Relaxed structures from a DFT study of Zn at the Σ5 (210)[001] symmetric tilt grain boundary in fcc Ir

They can include metastable forms and reference structures, such as a clean host or a free molecule. Learned potentials proposed many of the starting structures, and made any amorphous part.

A periodic cell (Ir149Zn), relaxed in r2SCAN with the first 25 atoms held:
150
Lattice="9.6125 4.2988 0 0 8.5976 0 0 0 26.6006" pbc="T T T"
Ir 0 0.479 1.174
Ir 1.923 4.778 1.174
Ir 5.767 4.778 1.174
Ir 3.845 9.077 1.174
Ir 7.69 9.077 1.174
Ir 0 3.017 1.84
Ir 3.845 3.017 1.84
Ir 1.923 7.316 1.84
Ir 5.767 7.316 1.84
Ir 7.69 11.615 1.84
Ir 0 2.996 24.702
Ir 3.845 2.996 24.702
Ir 1.923 7.295 24.702
Ir 5.767 7.295 24.702
Ir 7.69 11.594 24.702
Ir 0 0.45 25.368
Ir 1.923 4.749 25.368
Ir 5.767 4.749 25.368
Ir 3.845 9.048 25.368
Ir 7.69 9.048 25.368
Ir 1.922 2.208 26.577
Ir 0 6.507 26.577
Ir 3.845 6.507 26.577
Ir 7.69 6.507 26.577
Ir 5.767 10.806 26.577
Ir 7.69 5.596 2.75
Ir 5.767 9.895 2.75
Ir 1.922 1.296 2.751
Ir 0 5.595 2.752
Ir 3.845 5.595 2.752
Ir 1.922 3.854 3.648
Ir 5.767 3.854 3.647
Ir 0 8.152 3.648
Ir 3.844 8.152 3.648
Ir 7.69 8.153 3.646
Ir 0 2.152 4.455
Ir 3.844 2.152 4.455
Ir 1.922 6.449 4.46
Ir 5.768 6.45 4.455
Ir 7.689 10.749 4.455
Ir 0 4.725 5.331
Ir 3.844 4.725 5.331
Ir 7.689 4.725 5.329
Ir 1.921 9.022 5.331
Ir 5.767 9.023 5.329
Ir 1.922 3.007 6.236
Ir 5.766 3.007 6.235
Ir 0 7.304 6.237
Ir 3.845 7.304 6.237
Ir 7.691 7.306 6.234
Ir 0 1.298 7.014
Ir 1.922 5.592 7.03
Ir 5.768 5.596 7.013
Ir 3.844 9.895 7.013
Ir 7.689 9.895 7.013
Ir 0 3.877 7.922
Ir 3.845 3.877 7.922
Ir 7.69 3.878 7.917
Ir 1.923 8.176 7.918
Ir 5.768 8.177 7.917
Ir 1.922 2.155 8.796
Ir 3.846 6.448 8.799
Ir 7.693 6.454 8.791
Ir 9.611 10.747 8.8
Ir 5.763 10.752 8.791
Ir 0.002 0.451 9.595
Ir 1.922 4.747 9.613
Ir 5.768 4.752 9.598
Ir 3.842 9.049 9.596
Ir 7.688 9.051 9.598
Ir 0.006 3.003 10.518
Ir 3.839 3.003 10.518
Ir 1.922 7.301 10.494
Ir 5.769 7.308 10.492
Ir 7.688 11.607 10.492
Ir 1.922 1.29 11.42
Ir 0.007 5.587 11.432
Ir 3.836 5.587 11.431
Ir 7.688 5.588 11.399
Ir 5.768 9.887 11.399
Ir 1.923 3.811 12.102
Ir 5.771 3.832 12.066
Ir 3.846 8.128 12.066
Ir 7.685 8.132 12.066
Ir 9.611 12.427 12.066
Ir 3.854 2.086 13.232
Ir 5.78 6.39 13.247
Ir 9.604 6.385 13.233
Ir 7.676 10.689 13.249
Ir 1.923 6.385 13.272
Ir 5.76 3.849 14.469
Zn 1.923 3.912 14.507
Ir 7.7 8.148 14.47
Ir 3.857 8.152 14.47
Ir 9.602 12.451 14.47
Ir 7.692 5.606 15.128
Ir 5.767 9.905 15.128
Ir 1.924 1.273 15.167
Ir 3.895 5.623 15.155
Ir 9.566 9.921 15.155
Ir 0.001 3.011 16.017
Ir 3.846 3.011 16.017
Ir 1.923 7.297 16.025
Ir 5.779 7.332 16.054
Ir 7.679 11.632 16.055
Ir 0.003 0.466 16.939
Ir 1.923 4.768 16.934
Ir 5.771 4.751 16.937
Ir 3.843 9.064 16.939
Ir 7.687 9.051 16.937
Ir 1.923 2.171 17.721
Ir 3.849 6.457 17.742
Ir 9.61 10.755 17.742
Ir 7.689 6.457 17.762
Ir 5.769 10.755 17.762
Ir 0.005 3.881 18.611
Ir 3.841 3.881 18.611
Ir 7.695 3.883 18.63
Ir 1.923 8.182 18.621
Ir 5.765 8.182 18.629
Ir 0.003 1.297 19.525
Ir 1.922 5.596 19.519
Ir 5.775 5.6 19.514
Ir 3.842 9.895 19.525
Ir 7.682 9.899 19.514
Ir 1.923 3.007 20.299
Ir 5.765 3.005 20.311
Ir 0.001 7.3 20.306
Ir 3.846 7.3 20.305
Ir 7.694 7.304 20.311
Ir 3.847 4.716 21.207
Ir 7.691 4.716 21.211
Ir 1.922 9.017 21.21
Ir 5.766 9.015 21.211
Ir 9.61 9.015 21.206
Ir 0.001 2.141 22.083
Ir 3.845 2.14 22.083
Ir 1.923 6.435 22.073
Ir 5.768 6.438 22.084
Ir 7.69 10.737 22.084
Ir 1.923 3.835 22.898
Ir 5.768 3.84 22.892
Ir 0 8.136 22.894
Ir 3.845 8.136 22.894
Ir 7.689 8.139 22.892
Ir 1.922 1.277 23.788
Ir 0.001 5.578 23.786
Ir 3.844 5.578 23.786
Ir 7.69 5.579 23.79
Ir 5.767 9.878 23.789

A slab (Ir149Zn), relaxed in r2SCAN with the first 25 atoms held:
150
Lattice="9.6125 4.2988 0 0 8.5976 0 0 0 38" pbc="T T F"
Ir 3.841 2.992 17.566
Ir 1.919 7.29 17.566
Ir 5.764 7.291 17.566
Ir 9.609 7.291 17.566
Ir 7.686 11.589 17.566
Ir 1.919 4.738 18.228
Ir 5.764 4.738 18.228
Ir 9.609 4.738 18.228
Ir 3.841 9.037 18.228
Ir 7.686 9.037 18.228
Ir 1.919 2.225 19.44
Ir 3.841 6.523 19.44
Ir 7.686 6.523 19.44
Ir 5.764 10.822 19.44
Ir 9.609 10.822 19.44
Ir 1.919 4.814 20.633
Ir 5.764 4.814 20.633
Ir 9.609 4.814 20.633
Ir 3.841 9.113 20.633
Ir 7.686 9.113 20.633
Ir 3.841 3.043 21.301
Ir 1.919 7.341 21.301
Ir 5.764 7.341 21.301
Ir 9.609 7.341 21.301
Ir 7.686 11.64 21.301
Ir 0 2.114 6.499
Ir 3.845 2.114 6.499
Ir 1.922 6.413 6.499
Ir 5.767 6.413 6.499
Ir 7.69 10.712 6.499
Ir 1.921 3.822 7.244
Ir 5.766 3.822 7.244
Ir 3.843 8.121 7.244
Ir 7.688 8.121 7.244
Ir 9.611 12.42 7.244
Ir 1.921 1.225 7.985
Ir 3.844 5.524 7.985
Ir 7.689 5.524 7.985
Ir 5.766 9.822 7.985
Ir 9.611 9.822 7.985
Ir 3.843 3.008 8.926
Ir 1.921 7.307 8.926
Ir 5.766 7.307 8.926
Ir 9.611 7.307 8.926
Ir 7.688 11.606 8.926
Ir 1.921 4.727 9.8
Ir 5.766 4.727 9.8
Ir 9.611 4.727 9.8
Ir 3.843 9.026 9.8
Ir 7.688 9.026 9.8
Ir 1.92 2.123 10.611
Ir 3.843 6.422 10.611
Ir 7.688 6.422 10.611
Ir 5.765 10.721 10.611
Ir 9.61 10.721 10.611
Ir 3.842 3.846 11.49
Ir 7.687 3.846 11.491
Ir 1.92 8.145 11.49
Ir 5.765 8.145 11.49
Ir 9.61 8.145 11.49
Ir 1.919 5.56 12.368
Ir 5.764 5.561 12.368
Ir 9.609 5.56 12.368
Ir 3.841 9.859 12.368
Ir 7.686 9.859 12.368
Ir 1.92 2.974 13.17
Ir 5.765 2.974 13.17
Ir 3.842 7.272 13.17
Ir 7.687 7.272 13.17
Ir 9.61 11.571 13.17
Ir 3.842 4.699 14.085
Ir 7.687 4.699 14.085
Ir 1.919 8.998 14.085
Ir 5.764 8.998 14.085
Ir 9.609 8.998 14.085
Ir 3.842 2.119 14.941
Ir 1.92 6.417 14.941
Ir 5.765 6.417 14.941
Ir 9.61 6.417 14.941
Ir 7.687 10.716 14.941
Ir 1.919 3.819 15.751
Ir 5.764 3.819 15.752
Ir 3.842 8.117 15.751
Ir 7.687 8.117 15.752
Ir 9.609 12.416 15.751
Ir 1.918 1.272 16.656
Ir 3.841 5.572 16.657
Ir 7.686 5.572 16.657
Ir 5.763 9.87 16.657
Ir 9.608 9.87 16.656
Ir 1.919 1.321 22.218
Ir 3.84 5.624 22.217
Ir 7.687 5.622 22.216
Ir 5.763 9.921 22.216
Ir 9.61 9.922 22.217
Ir 1.92 3.882 23.092
Ir 5.765 3.885 23.097
Ir 3.842 8.184 23.097
Ir 7.686 8.184 23.097
Ir 9.61 12.483 23.097
Ir 3.842 2.183 23.915
Ir 1.919 6.476 23.928
Ir 5.762 6.481 23.911
Ir 9.607 6.482 23.914
Ir 7.688 10.78 23.912
Ir 3.846 4.752 24.798
Ir 7.687 4.753 24.794
Ir 1.92 9.054 24.799
Ir 5.764 9.052 24.794
Ir 9.605 9.052 24.797
Ir 1.919 3.041 25.671
Ir 5.762 3.041 25.666
Ir 3.846 7.338 25.674
Ir 7.688 7.34 25.666
Ir 9.604 11.636 25.674
Ir 1.92 5.634 26.479
Ir 5.769 5.635 26.506
Ir 9.611 5.631 26.498
Ir 3.841 9.93 26.499
Ir 7.683 9.934 26.507
Ir 0.001 3.908 27.385
Ir 3.839 3.909 27.385
Ir 7.683 3.911 27.371
Ir 1.92 8.204 27.384
Ir 5.769 8.21 27.371
Ir 1.921 2.219 28.229
Ir 0.002 6.501 28.215
Ir 3.84 6.5 28.214
Ir 7.689 6.503 28.206
Ir 5.763 10.802 28.206
Ir 1.919 4.802 29.058
Ir 5.774 4.779 29.069
Ir 9.605 4.792 29.061
Ir 3.847 9.091 29.062
Ir 7.678 9.078 29.069
Ir 0.015 3.017 30.016
Ir 3.827 3.017 30.017
Ir 1.922 7.281 30.033
Ir 5.767 7.313 29.993
Ir 7.687 11.612 29.993
Ir 1.921 1.258 30.72
Ir 3.877 5.614 30.755
Ir 7.69 5.607 30.767
Ir 5.764 9.905 30.767
Ir 9.577 9.913 30.756
Zn 1.92 3.874 31.542
Ir 5.766 3.875 31.485
Ir 3.863 8.187 31.496
Ir 7.691 8.174 31.486
Ir 9.593 12.486 31.495

A slab (Ir149Zn), relaxed in r2SCAN with the first 25 atoms held:
150
Lattice="9.6125 4.2988 0 0 8.5976 0 0 0 38" pbc="T T F"
Ir 3.841 2.992 17.566
Ir 1.919 7.29 17.566
Ir 5.764 7.291 17.566
Ir 9.609 7.291 17.566
Ir 7.686 11.589 17.566
Ir 1.919 4.738 18.228
Ir 5.764 4.738 18.228
Ir 9.609 4.738 18.228
Ir 3.841 9.037 18.228
Ir 7.686 9.037 18.228
Ir 1.919 2.225 19.44
Ir 3.841 6.523 19.44
Ir 7.686 6.523 19.44
Ir 5.764 10.822 19.44
Ir 9.609 10.822 19.44
Ir 1.919 4.814 20.633
Ir 5.764 4.814 20.633
Ir 9.609 4.814 20.633
Ir 3.841 9.113 20.633
Ir 7.686 9.113 20.633
Ir 3.841 3.043 21.301
Ir 1.919 7.341 21.301
Ir 5.764 7.341 21.301
Ir 9.609 7.341 21.301
Ir 7.686 11.64 21.301
Zn 3.843 4.618 5.643
Ir 3.843 2.112 6.474
Ir 1.967 6.403 6.471
Ir 5.722 6.404 6.471
Ir 9.597 6.403 6.493
Ir 7.703 10.702 6.493
Ir 1.899 3.822 7.228
Ir 5.787 3.822 7.228
Ir 0.005 8.12 7.237
Ir 3.843 8.149 7.248
Ir 7.681 8.12 7.237
Ir 1.916 1.234 7.973
Ir 0.011 5.535 7.969
Ir 7.675 5.535 7.969
Ir 5.769 9.832 7.973
Ir 3.843 5.567 8.094
Ir 3.843 2.998 8.927
Ir 1.918 7.313 8.922
Ir 5.767 7.312 8.921
Ir 9.604 7.31 8.922
Ir 7.693 11.608 8.922
Ir 1.919 4.727 9.798
Ir 5.767 4.727 9.798
Ir 9.61 4.731 9.796
Ir 3.843 9.029 9.791
Ir 7.688 9.03 9.796
Ir 1.917 2.13 10.607
Ir 0.003 6.426 10.608
Ir 3.843 6.431 10.63
Ir 7.682 6.426 10.609
Ir 5.768 10.727 10.607
Ir 3.842 3.844 11.49
Ir 7.691 3.846 11.487
Ir 9.605 8.145 11.487
Ir 1.921 8.153 11.494
Ir 5.762 8.153 11.493
Ir 1.918 5.561 12.373
Ir 5.764 5.561 12.373
Ir 9.606 5.563 12.364
Ir 3.841 9.864 12.368
Ir 7.689 9.862 12.364
Ir 1.917 2.976 13.168
Ir 5.767 2.976 13.168
Ir -0.001 7.273 13.17
Ir 3.842 7.276 13.173
Ir 7.685 7.273 13.17
Ir 3.842 4.7 14.084
Ir 7.688 4.7 14.085
Ir 1.92 8.999 14.081
Ir 5.763 8.999 14.08
Ir 9.608 8.999 14.084
Ir 3.842 2.122 14.942
Ir 1.921 6.418 14.941
Ir 5.763 6.418 14.941
Ir 9.609 6.418 14.939
Ir 7.687 10.717 14.939
Ir 1.918 3.819 15.751
Ir 5.765 3.819 15.751
Ir 3.841 8.121 15.756
Ir 7.686 8.119 15.75
Ir 9.61 12.417 15.75
Ir 1.918 1.272 16.654
Ir 3.841 5.573 16.658
Ir 7.687 5.572 16.657
Ir 5.763 9.87 16.654
Ir 9.608 9.871 16.657
Ir 1.919 1.321 22.219
Ir 3.84 5.624 22.217
Ir 7.687 5.623 22.215
Ir 5.762 9.922 22.216
Ir 9.61 9.922 22.217
Ir 1.919 3.882 23.092
Ir 5.765 3.886 23.096
Ir 3.842 8.184 23.095
Ir 7.686 8.185 23.096
Ir 9.609 12.483 23.095
Ir 3.841 2.184 23.915
Ir 1.918 6.476 23.931
Ir 5.764 6.481 23.912
Ir 9.608 6.483 23.915
Ir 7.686 10.78 23.912
Ir 3.847 4.753 24.801
Ir 7.689 4.754 24.792
Ir 1.919 9.055 24.796
Ir 5.762 9.053 24.793
Ir 9.604 9.053 24.801
Ir 1.919 3.044 25.673
Ir 5.76 3.044 25.664
Ir 3.846 7.335 25.674
Ir 7.691 7.342 25.664
Ir 9.605 11.634 25.675
Ir -0.001 1.332 26.496
Ir 1.92 5.63 26.491
Ir 5.774 5.638 26.506
Ir 3.839 9.929 26.497
Ir 7.678 9.937 26.506
Ir 0.003 3.912 27.39
Ir 3.836 3.912 27.39
Ir 7.684 3.913 27.369
Ir 1.919 8.205 27.376
Ir 5.768 8.211 27.369
Ir 1.92 2.226 28.233
Ir 0.003 6.502 28.208
Ir 3.837 6.502 28.207
Ir 7.694 6.507 28.206
Ir 5.758 10.806 28.205
Ir 1.919 4.779 29.124
Ir 5.787 4.78 29.062
Ir 9.608 4.793 29.057
Ir 3.843 9.092 29.057
Ir 7.665 9.079 29.062
Ir 0.048 3.036 30.009
Ir 3.792 3.035 30.011
Ir 1.922 7.264 30.036
Ir 5.769 7.317 29.994
Ir 7.685 11.615 29.994
Ir 1.921 1.254 30.699
Ir 3.896 5.616 30.723
Ir 9.558 9.916 30.724
Ir 7.702 5.619 30.762
Ir 5.751 9.917 30.761
Ir 5.745 3.879 31.468
Ir 3.861 8.189 31.486
Ir 7.711 8.178 31.468
Ir 9.594 12.489 31.485
